Relaxed structures: AgIn2Po3At

In AgIn2Po3At, one In atom in 8 (next to 4 Po) was replaced by Al or Zn. All runs used one cell of 28 atoms, in which the atoms and the lattice relaxed.

AgIn2Po3At (P1), relaxed in PBEsol:
28
Lattice="7.4354 -6.8459 -0.078 -6.0797 -2.2833 -7.7748 8.8099 2.3013 -7.9484" pbc="T T T"
Po 3.265 -2.27 -14.207
In 6.033 -2.264 -13.453
Po 6.62 -4.548 -11.7
Po 6.625 0.021 -11.704
In 9.545 -4.545 -11.641
In 2.105 -2.268 -11.559
Po 10.547 -2.261 -10.174
Po 3.102 -4.553 -10.088
Po 3.107 0.016 -10.092
At 13.363 -4.553 -8.279
At 5.918 -6.845 -8.193
At 5.923 -2.276 -8.197
At -1.522 -4.568 -8.11
Ag 8.816 -2.269 -7.998
Ag 1.371 -4.562 -7.911
Ag 1.376 0.007 -7.915
Po 9.34 -4.556 -6.427
Po 1.895 -6.848 -6.341
Po 1.899 -2.279 -6.345
In 12.108 -4.55 -5.674
In 4.663 -6.843 -5.587
In 4.668 -2.273 -5.591
Po 5.255 -4.557 -3.838
In 8.18 -4.554 -3.78
Po 5.259 0.012 -3.843
In 0.74 -2.277 -3.697
Po 1.742 0.007 -2.23
Ag 0.011 -0.002 -0.054

Al substituting for In (next to 4 Po) in AgIn2Po3At (P1), 1 in 8, relaxed in PBEsol:
28
Lattice="7.4227 -6.8013 -0.0645 -6.0815 -2.2665 -7.7617 8.771 2.2756 -7.8999" pbc="T T T"
Po 3.164 -2.259 -14.049
In 5.945 -2.25 -13.323
Po 6.568 -4.545 -11.609
In 9.491 -4.536 -11.6
Al 2.062 -2.259 -11.56
Po 6.586 0.038 -11.605
Po 3.015 -0.115 -10.157
Po 2.993 -4.398 -10.133
Po 10.508 -2.28 -10.095
At 13.327 -4.547 -8.261
At 5.88 -6.783 -8.168
At 5.912 -2.286 -8.179
At -1.588 -4.537 -8.037
Ag 1.312 -4.483 -7.911
Ag 8.792 -2.261 -7.906
Ag 1.342 -0.039 -7.937
Po 9.341 -4.579 -6.403
Po 1.877 -6.77 -6.344
Po 1.911 -2.255 -6.289
In 4.637 -6.791 -5.559
In 12.107 -4.533 -5.642
In 4.689 -2.265 -5.565
Po 5.252 -4.531 -3.796
In 8.174 -4.521 -3.763
Po 5.381 0.007 -3.832
In 0.745 -2.253 -3.645
Po 1.773 0.027 -2.191
Ag 0.017 -0.018 -0.039

Zn substituting for In (next to 4 Po) in AgIn2Po3At (P1), 1 in 8, relaxed in PBEsol:
28
Lattice="7.4498 -6.7281 -0.0193 -6.1493 -2.2402 -7.7792 8.7693 2.2663 -7.8446" pbc="T T T"
Po 3.084 -2.218 -13.949
In 5.881 -2.22 -13.338
Po 6.509 -4.465 -11.566
Po 6.514 0.036 -11.567
In 9.429 -4.517 -11.493
Zn 1.962 -2.227 -11.468
Po 2.976 -4.343 -10.102
Po 10.495 -2.239 -10.06
Po 2.995 -0.106 -10.123
At 13.362 -4.455 -8.165
At 5.9 -6.722 -8.124
At -1.585 -4.468 -8.073
At 5.915 -2.255 -8.131
Ag 1.312 -4.472 -7.892
Ag 8.804 -2.169 -7.858
Ag 1.339 0.001 -7.906
Ag 8.797 2.191 -7.889
Po 1.854 -6.735 -6.305
Po 9.351 -4.477 -6.33
Po 1.897 -2.233 -6.279
In 4.632 -6.714 -5.534
In 12.13 -4.507 -5.547
In 4.681 -2.185 -5.515
Po 5.23 -4.471 -3.764
Po 5.392 0.022 -3.779
In 8.153 -4.433 -3.678
In 0.667 -2.23 -3.651
Po 1.754 0.02 -2.211
